Relaxed structures: Fd-3m YPt2(110) on P-6m2 MoP(10-11)

2 cells of YPt2(110) on 6 of MoP(10-11), with [1-12] along [11-2-3]; the film is strained by +3.6% and −3.9% in the plane and +0.5% along its normal. The learned potential PET-MAD placed the film on the substrate, for up to three pairs of terminations. DFT then relaxed up to 6 Å on each side of the interface, with the rest of the substrate held and the rest of the film rigid, and the same atoms of each slab alone.

The interface (36 Mo, 36 P, 40 Pt and 20 Y atoms), relaxed in r2SCAN+rVV10:
132
Lattice="-3.2292 8.4695 0 -9.6876 0 0 0 0 38.4" pbc="T T F"
P -9.69 1.174 6.951
P -6.461 1.174 6.951
P -3.232 1.174 6.951
P -11.305 5.409 6.951
P -8.075 5.409 6.951
P -4.846 5.409 6.951
Mo -9.69 3.618 7.461
Mo -6.46 3.618 7.461
Mo -3.231 3.618 7.461
Mo -11.304 7.853 7.461
Mo -8.075 7.853 7.461
Mo -4.846 7.853 7.461
P -8.076 2.971 9.091
P -4.847 2.971 9.091
P -1.618 2.971 9.091
P -9.691 7.205 9.091
P -6.461 7.205 9.091
P -3.232 7.205 9.091
Mo -9.69 1.138 9.452
Mo -6.46 1.138 9.452
Mo -3.231 1.138 9.452
Mo -11.304 5.373 9.452
Mo -8.075 5.373 9.452
Mo -4.846 5.373 9.452
P -8.076 0.536 11.184
P -4.847 0.536 11.184
P -1.617 0.536 11.184
P -9.69 4.771 11.184
P -6.461 4.771 11.184
P -3.232 4.771 11.184
Mo -8.074 2.959 11.541
Mo -4.845 2.959 11.541
Mo -1.616 2.959 11.541
Mo -9.689 7.194 11.541
Mo -6.46 7.194 11.541
Mo -3.23 7.194 11.541
P -9.685 2.374 13.291
P -6.459 2.382 13.304
P -3.23 2.38 13.278
P -11.299 6.606 13.3
P -8.081 6.62 13.305
P -4.844 6.611 13.283
Mo -8.058 0.556 13.634
Mo -4.853 0.565 13.628
Mo -1.62 0.558 13.615
Mo -9.685 4.795 13.625
Mo -6.469 4.8 13.625
Mo -3.235 4.797 13.628
P -6.475 8.425 15.342
P -3.223 8.42 15.35
P -8.061 4.202 15.371
P -4.875 4.201 15.361
P -1.611 4.192 15.387
P -9.675 8.425 15.419
Mo -9.662 2.394 15.716
Mo -6.46 2.373 15.745
Mo -3.266 2.388 15.691
Mo -11.272 6.614 15.742
Mo -8.074 6.617 15.747
Mo -4.868 6.615 15.703
P -1.65 1.732 17.344
P -3.236 5.96 17.432
P -8.105 1.685 17.712
P -4.847 1.766 17.671
Mo -7.981 4.133 17.699
Mo -4.864 4.173 17.701
P -9.647 5.907 17.66
Mo -6.504 8.423 17.669
Mo -3.334 8.428 17.709
Mo -1.619 4.163 17.816
P -6.405 6.005 17.773
Mo -9.645 8.379 17.818
Pt -6.512 2.374 19.455
Pt -8.007 6.435 19.466
Pt -1.493 1.895 19.569
Pt -3.389 6.479 19.628
Y -8.735 0.502 20.586
Y -9.068 3.856 20.596
Pt -2.388 4.198 20.551
Pt -5.748 0.089 20.709
Y -5.687 4.773 20.681
Y -5.671 8.003 20.728
Pt -4.088 2.173 20.977
Pt -10.519 6.366 20.968
Pt -6.588 2.129 22.138
Pt -8.025 6.506 22.142
Pt -1.602 2.198 22.171
Pt -3.303 6.2 22.196
Pt -0.734 0.039 23.428
Y -10.524 8.021 23.446
Y -4.079 0.56 23.487
Pt -8.916 2.226 23.548
Y -4.072 3.748 23.469
Pt -7.252 4.309 23.456
Y -10.536 4.786 23.465
Pt -5.677 6.453 23.56
Pt -6.495 2.151 24.831
Pt -1.648 2.15 24.831
Pt -8.106 6.385 24.831
Pt -3.265 6.386 24.831
Pt -5.687 0.033 26.185
Y -8.932 0.528 26.187
Pt -4.071 2.15 26.187
Y -8.897 3.771 26.186
Pt -2.457 4.268 26.185
Y -5.703 4.763 26.187
Pt -10.529 6.385 26.187
Y -5.668 8.006 26.186
Pt -6.477 2.15 27.556
Pt -1.662 2.152 27.551
Pt -8.121 6.387 27.551
Pt -3.248 6.384 27.556
Y -4.106 0.513 28.748
Y -4.027 3.786 28.748
Y -10.565 4.747 28.748
Y -10.485 8.021 28.748
Pt -0.853 0.03 28.832
Pt -8.916 2.141 28.832
Pt -7.311 4.265 28.832
Pt -5.686 6.375 28.832
Pt -1.399 2.007 30.516
Pt -6.753 2.299 30.524
Pt -7.857 6.241 30.516
Pt -3.523 6.534 30.524
Pt -4.071 2.155 31.09
Pt -10.529 6.39 31.09
Pt -5.68 0.037 31.168
Pt -2.451 4.272 31.168
Y -8.811 0.453 31.471
Y -9.021 3.852 31.472
Y -5.582 4.688 31.471
Y -5.792 8.086 31.472

The strained slab of Fd-3m YPt2(110) alone (40 Pt and 20 Y atoms), relaxed in r2SCAN+rVV10:
60
Lattice="-3.2292 8.4695 0 -9.6876 0 0 0 0 25.6" pbc="T T F"
Pt -1.25 1.896 6.867
Pt -6.812 2.349 6.859
Pt -7.707 6.131 6.868
Pt -3.584 6.582 6.859
Y -8.792 0.43 7.903
Y -8.968 3.806 7.93
Y -5.565 4.665 7.91
Y -5.737 8.041 7.936
Pt -2.434 4.22 8.014
Pt -8.89 8.454 8.014
Pt -4.061 2.109 8.256
Pt -10.52 6.344 8.252
Pt -6.515 2.014 9.428
Pt -1.624 2.186 9.438
Pt -3.284 6.25 9.428
Pt -8.085 6.417 9.437
Pt -0.683 0.036 10.698
Pt -7.141 4.27 10.699
Y -4.092 0.518 10.775
Pt -8.901 2.247 10.792
Y -4.039 3.745 10.766
Y -10.544 4.754 10.773
Pt -5.672 6.482 10.79
Y -10.503 7.98 10.763
Pt -6.49 2.105 12.096
Pt -1.643 2.104 12.096
Pt -8.101 6.338 12.096
Pt -3.261 6.339 12.096
Pt -2.453 4.221 13.449
Pt -8.911 8.456 13.449
Y -8.928 0.482 13.451
Pt -4.066 2.103 13.451
Y -8.892 3.725 13.451
Y -5.699 4.716 13.451
Pt -10.525 6.338 13.451
Y -5.663 7.959 13.451
Pt -6.473 2.103 14.82
Pt -1.657 2.106 14.815
Pt -8.116 6.34 14.815
Pt -3.243 6.338 14.82
Y -4.102 0.466 16.013
Y -4.022 3.74 16.012
Y -10.56 4.701 16.013
Y -10.481 7.975 16.012
Pt -8.911 2.094 16.096
Pt -7.306 4.219 16.096
Pt -5.682 6.329 16.096
Pt -4.077 8.453 16.096
Pt -1.394 1.96 17.781
Pt -6.748 2.253 17.789
Pt -7.852 6.195 17.781
Pt -3.518 6.487 17.789
Pt -4.066 2.109 18.354
Pt -2.446 4.225 18.432
Pt -10.524 6.344 18.354
Pt -8.904 8.46 18.432
Y -8.806 0.407 18.736
Y -9.017 3.805 18.737
Y -5.577 4.641 18.736
Y -5.787 8.04 18.737

The interface (36 Mo, 36 P, 40 Pt and 20 Y atoms), relaxed in r2SCAN+rVV10:
132
Lattice="-3.2292 8.4695 0 -9.6876 0 0 0 0 38.4" pbc="T T F"
P -9.69 1.174 6.771
P -6.461 1.174 6.771
P -3.232 1.174 6.771
P -11.305 5.409 6.771
P -8.075 5.409 6.771
P -4.846 5.409 6.771
Mo -9.69 3.618 7.281
Mo -6.46 3.618 7.281
Mo -3.231 3.618 7.281
Mo -11.304 7.853 7.281
Mo -8.075 7.853 7.281
Mo -4.846 7.853 7.281
P -8.076 2.971 8.912
P -4.847 2.971 8.912
P -1.618 2.971 8.912
P -9.691 7.205 8.912
P -6.461 7.205 8.912
P -3.232 7.205 8.912
Mo -9.69 1.138 9.272
Mo -6.46 1.138 9.272
Mo -3.231 1.138 9.272
Mo -11.304 5.373 9.272
Mo -8.075 5.373 9.272
Mo -4.846 5.373 9.272
P -8.076 0.536 11.004
P -4.847 0.536 11.004
P -1.617 0.536 11.004
P -9.69 4.771 11.004
P -6.461 4.771 11.004
P -3.232 4.771 11.004
Mo -8.074 2.959 11.362
Mo -4.845 2.959 11.362
Mo -1.616 2.959 11.362
Mo -9.689 7.194 11.362
Mo -6.46 7.194 11.362
Mo -3.23 7.194 11.362
P -9.696 2.374 13.122
P -6.451 2.374 13.115
P -3.231 2.386 13.138
P -11.307 6.609 13.087
P -8.068 6.604 13.096
P -4.847 6.62 13.121
Mo -8.089 0.565 13.433
Mo -4.824 0.561 13.436
Mo -9.695 4.792 13.441
Mo -6.449 4.799 13.445
Mo -1.63 0.565 13.464
Mo -3.236 4.799 13.457
P -9.684 8.442 15.105
P -8.071 4.177 15.168
P -4.841 4.202 15.226
P -1.619 4.177 15.196
P -3.233 8.446 15.207
P -6.471 8.452 15.253
Mo -6.441 2.402 15.539
Mo -11.313 6.61 15.5
Mo -8.079 6.61 15.513
Mo -9.697 2.389 15.564
Mo -3.233 2.402 15.598
Mo -4.854 6.634 15.563
P -9.724 6.011 17.29
P -6.507 5.979 17.324
P -3.201 5.954 17.28
P -8.071 1.752 17.42
Mo -9.703 8.438 17.415
P -1.592 1.706 17.489
P -4.86 1.762 17.47
Mo -8.115 4.168 17.535
Mo -11.234 4.16 17.585
Mo -4.895 4.208 17.625
Mo -12.83 8.384 17.6
Mo -6.519 8.425 17.682
Pt -9.639 2.184 19.343
Pt -6.325 6.288 19.57
Y -3.15 2.54 19.746
Y -6.501 1.794 19.768
Y -3.14 5.907 19.947
Y -9.404 6.786 19.891
Pt -4.722 8.428 19.903
Pt -7.992 4.225 20.196
Pt -8.68 0.14 20.932
Pt -10.594 4.126 20.902
Pt -5.383 4.292 20.973
Pt -7.211 8.372 20.976
Pt -4.645 2.111 22.323
Pt -11.15 6.377 22.3
Pt -6.34 0.052 22.439
Y -1.447 1.619 22.362
Y -8.013 2.601 22.512
Pt -3.118 4.274 22.522
Y -7.904 5.846 22.532
Y -4.816 6.887 22.451
Pt -3.924 0.019 23.725
Pt -5.568 4.167 23.712
Pt -10.35 4.276 23.694
Pt -12.005 8.421 23.712
Y -6.325 1.611 25.068
Pt -9.573 2.107 25.067
Y -3.131 2.602 25.069
Pt -7.957 4.224 25.069
Y -3.096 5.846 25.068
Pt -6.344 6.342 25.067
Y -9.59 6.837 25.069
Pt -4.728 8.459 25.069
Pt -10.378 4.225 26.424
Pt -5.537 4.226 26.424
Pt -11.996 8.46 26.424
Pt -7.149 8.459 26.424
Pt -3.113 4.223 27.706
Pt -9.571 8.458 27.706
Y -1.493 1.611 27.753
Pt -4.729 2.108 27.804
Y -7.96 2.602 27.751
Y -7.951 5.846 27.753
Pt -11.187 6.343 27.804
Y -4.731 6.836 27.751
Pt -8.732 0.06 29.07
Pt -10.412 4.156 29.072
Pt -5.503 4.295 29.07
Pt -7.183 8.39 29.072
Pt -7.956 4.215 30.227
Pt -4.727 8.45 30.227
Pt -9.582 2.107 30.49
Pt -6.353 6.342 30.49
Y -6.453 1.674 30.669
Y -3.015 2.526 30.672
Y -3.224 5.909 30.669
Y -9.473 6.76 30.672
Pt -4.291 0.194 31.654
Pt -5.187 4.017 31.651
Pt -10.749 4.428 31.654
Pt -11.646 8.252 31.651

The strained slab of Fd-3m YPt2(110) alone (40 Pt and 20 Y atoms), relaxed in r2SCAN+rVV10:
60
Lattice="-3.2292 8.4695 0 -9.6876 0 0 0 0 25.6" pbc="T T F"
Y -6.422 1.653 6.889
Y -3 2.476 6.905
Y -3.193 5.888 6.89
Y -9.458 6.711 6.906
Pt -9.572 2.082 7.077
Pt -6.343 6.317 7.077
Pt -7.937 4.185 7.227
Pt -4.707 8.42 7.226
Pt -4.119 0.067 7.912
Pt -5.274 4.102 7.856
Pt -10.578 4.302 7.912
Pt -11.733 8.337 7.857
Pt -4.984 2.022 9.476
Pt -3.114 3.973 9.519
Pt -11.442 6.256 9.476
Pt -9.572 8.208 9.519
Y -1.421 1.545 9.583
Y -8.011 2.539 9.56
Y -7.88 5.78 9.583
Y -4.782 6.774 9.56
Pt -3.88 0.002 10.765
Pt -10.339 4.237 10.765
Pt -5.537 4.204 10.791
Pt -11.996 8.439 10.79
Y -6.325 1.596 12.158
Pt -9.573 2.093 12.156
Y -3.131 2.588 12.158
Pt -7.957 4.21 12.158
Y -3.096 5.831 12.158
Pt -6.344 6.327 12.156
Y -9.59 6.822 12.158
Pt -4.728 8.444 12.158
Pt -10.378 4.21 13.514
Pt -5.537 4.211 13.514
Pt -11.996 8.446 13.514
Pt -7.149 8.445 13.514
Y -1.493 1.596 14.842
Y -7.96 2.587 14.84
Pt -3.113 4.209 14.795
Y -7.952 5.831 14.842
Y -4.731 6.822 14.84
Pt -9.572 8.443 14.795
Pt -4.729 2.093 14.893
Pt -11.187 6.328 14.893
Pt -8.732 0.046 16.159
Pt -10.412 4.141 16.161
Pt -5.503 4.28 16.159
Pt -7.183 8.376 16.161
Pt -7.956 4.201 17.317
Pt -4.727 8.435 17.317
Pt -9.582 2.092 17.58
Pt -6.353 6.327 17.58
Y -6.453 1.659 17.758
Y -3.015 2.511 17.762
Y -3.224 5.894 17.758
Y -9.473 6.746 17.762
Pt -4.291 0.179 18.743
Pt -5.188 4.002 18.74
Pt -10.749 4.414 18.743
Pt -11.646 8.237 18.74

The interface (36 Mo, 36 P, 40 Pt and 20 Y atoms), relaxed in r2SCAN+rVV10:
132
Lattice="-3.2292 8.4695 0 -9.6876 0 0 0 0 40.32" pbc="T T F"
P -9.69 1.174 7.457
P -6.461 1.174 7.457
P -3.232 1.174 7.457
P -11.305 5.409 7.457
P -8.075 5.409 7.457
P -4.846 5.409 7.457
Mo -9.69 3.618 7.968
Mo -6.46 3.618 7.968
Mo -3.231 3.618 7.968
Mo -11.304 7.853 7.968
Mo -8.075 7.853 7.968
Mo -4.846 7.853 7.968
P -8.076 2.971 9.598
P -4.847 2.971 9.598
P -1.618 2.971 9.598
P -9.691 7.205 9.598
P -6.461 7.205 9.598
P -3.232 7.205 9.598
Mo -9.69 1.138 9.958
Mo -6.46 1.138 9.958
Mo -3.231 1.138 9.958
Mo -11.304 5.373 9.958
Mo -8.075 5.373 9.958
Mo -4.846 5.373 9.958
P -8.076 0.536 11.69
P -4.847 0.536 11.69
P -1.617 0.536 11.69
P -9.69 4.771 11.69
P -6.461 4.771 11.69
P -3.232 4.771 11.69
Mo -8.074 2.959 12.048
Mo -4.845 2.959 12.048
Mo -1.616 2.959 12.048
Mo -9.689 7.194 12.048
Mo -6.46 7.194 12.048
Mo -3.23 7.194 12.048
P -9.691 2.38 13.788
P -6.458 2.371 13.809
P -3.228 2.382 13.812
P -11.306 6.595 13.776
P -8.068 6.605 13.811
P -4.853 6.618 13.82
Mo -8.092 0.554 14.104
Mo -4.819 0.559 14.127
Mo -1.621 0.571 14.146
Mo -9.683 4.791 14.132
Mo -6.463 4.796 14.142
Mo -3.249 4.791 14.129
P -1.63 4.169 15.849
P -9.685 8.403 15.758
P -8.075 4.218 15.923
P -4.843 4.203 15.895
P -6.454 8.419 15.929
P -3.226 8.409 15.861
Mo -9.699 2.388 16.22
Mo -11.32 6.582 16.197
Mo -6.47 2.389 16.253
Mo -3.238 2.375 16.258
Mo -8.076 6.636 16.263
Mo -4.84 6.627 16.253
P -1.56 1.706 18.065
P -8.138 1.851 18.055
P -3.158 5.945 18.142
P -9.723 6.014 18.083
Mo -9.967 8.413 18.065
P -4.897 1.76 18.171
Mo -11.196 4.139 18.238
Mo -4.852 4.188 18.241
Mo -12.852 8.376 18.211
Mo -8.061 4.22 18.347
P -6.462 5.984 18.273
Mo -6.393 8.415 18.305
Pt -5.302 0.134 20.036
Pt -1.322 1.765 20.343
Pt -2.862 4.446 20.346
Y -4.673 6.48 20.395
Pt -7.594 6.035 20.559
Pt -9.513 4.023 20.714
Y -10.801 6.67 20.709
Y -8.065 1.531 20.798
Y -4.752 2.623 21.099
Pt -6.263 8.46 21.405
Pt -7.208 3.926 22.243
Pt -3.634 8.403 22.208
Pt -1.901 3.444 22.49
Pt -8.647 7.795 22.469
Pt -3.047 5.903 23.22
Pt -6.299 1.675 23.535
Y -9.512 5.366 23.591
Y -6.168 6.362 23.55
Pt -11.062 7.964 23.737
Y -3.005 1.19 23.834
Y -9.407 2.164 23.783
Pt -4.614 3.794 23.777
Pt -7.054 3.765 25.011
Pt -2.214 3.95 25.037
Pt -3.819 7.898 24.964
Pt -8.666 8.094 25.053
Y -7.826 1.192 26.38
Pt -1.386 1.688 26.378
Y -4.632 2.183 26.38
Pt -9.458 3.805 26.38
Y -4.596 5.426 26.38
Pt -7.845 5.923 26.378
Y -11.09 6.418 26.38
Pt -6.229 8.04 26.38
Pt -2.219 3.857 27.664
Pt -8.677 8.091 27.664
Pt -7.056 3.818 27.782
Pt -3.827 8.053 27.782
Y -2.943 1.155 28.974
Y -9.454 2.112 29.044
Pt -4.615 3.569 29.029
Y -9.401 5.39 28.974
Y -6.225 6.347 29.044
Pt -11.073 7.803 29.029
Pt -6.486 1.62 29.082
Pt -3.257 5.855 29.082
Pt -2.155 3.799 30.306
Pt -8.614 8.033 30.306
Pt -6.716 3.671 30.754
Pt -3.487 7.905 30.754
Pt -9.354 3.824 31.384
Pt -6.125 8.058 31.384
Pt -1.282 1.683 31.57
Pt -7.74 5.917 31.57
Y -4.469 2.045 31.849
Y -10.927 6.279 31.849
Y -7.919 1.246 31.87
Y -4.69 5.481 31.87
Pt -2.625 3.964 32.881
Pt -9.084 8.199 32.881

The strained slab of Fd-3m YPt2(110) alone (40 Pt and 20 Y atoms), relaxed in r2SCAN+rVV10:
60
Lattice="-3.2292 8.4695 0 -9.6876 0 0 0 0 26.88" pbc="T T F"
Pt -2.635 3.918 6.928
Pt -9.093 8.153 6.928
Y -7.912 1.183 7.963
Y -4.497 2.009 8.039
Y -4.684 5.419 7.958
Y -10.956 6.243 8.037
Pt -1.338 1.602 8.257
Pt -7.797 5.837 8.255
Pt -9.377 3.728 8.431
Pt -6.148 7.963 8.431
Pt -6.731 3.617 9.069
Pt -3.502 7.849 9.068
Pt -2.178 3.72 9.489
Pt -8.636 7.954 9.488
Pt -6.469 1.556 10.738
Pt -3.24 5.791 10.739
Y -9.465 2.04 10.793
Pt -4.611 3.509 10.799
Y -6.234 6.273 10.791
Pt -11.07 7.744 10.798
Y -2.955 1.065 10.851
Y -9.414 5.301 10.85
Pt -7.064 3.748 12.061
Pt -2.181 3.774 12.111
Pt -8.639 8.009 12.111
Pt -3.835 7.983 12.061
Y -7.829 1.127 13.473
Pt -1.389 1.623 13.472
Y -4.635 2.118 13.474
Pt -9.461 3.74 13.473
Y -4.599 5.361 13.473
Pt -7.848 5.858 13.472
Y -11.093 6.353 13.474
Pt -6.232 7.975 13.473
Pt -2.222 3.792 14.757
Pt -8.68 8.026 14.757
Pt -7.059 3.753 14.876
Pt -3.83 7.988 14.876
Y -2.946 1.09 16.068
Y -9.457 2.047 16.137
Pt -4.618 3.504 16.123
Y -9.404 5.325 16.068
Y -6.228 6.282 16.137
Pt -11.076 7.738 16.123
Pt -6.489 1.555 16.176
Pt -3.26 5.79 16.176
Pt -2.159 3.734 17.4
Pt -8.617 7.968 17.4
Pt -6.719 3.605 17.848
Pt -3.49 7.84 17.848
Pt -9.357 3.759 18.478
Pt -6.128 7.993 18.478
Pt -1.285 1.618 18.663
Pt -7.743 5.852 18.663
Y -4.472 1.98 18.943
Y -10.93 6.214 18.943
Y -7.922 1.181 18.963
Y -4.693 5.416 18.963
Pt -2.628 3.899 19.974
Pt -9.087 8.134 19.974
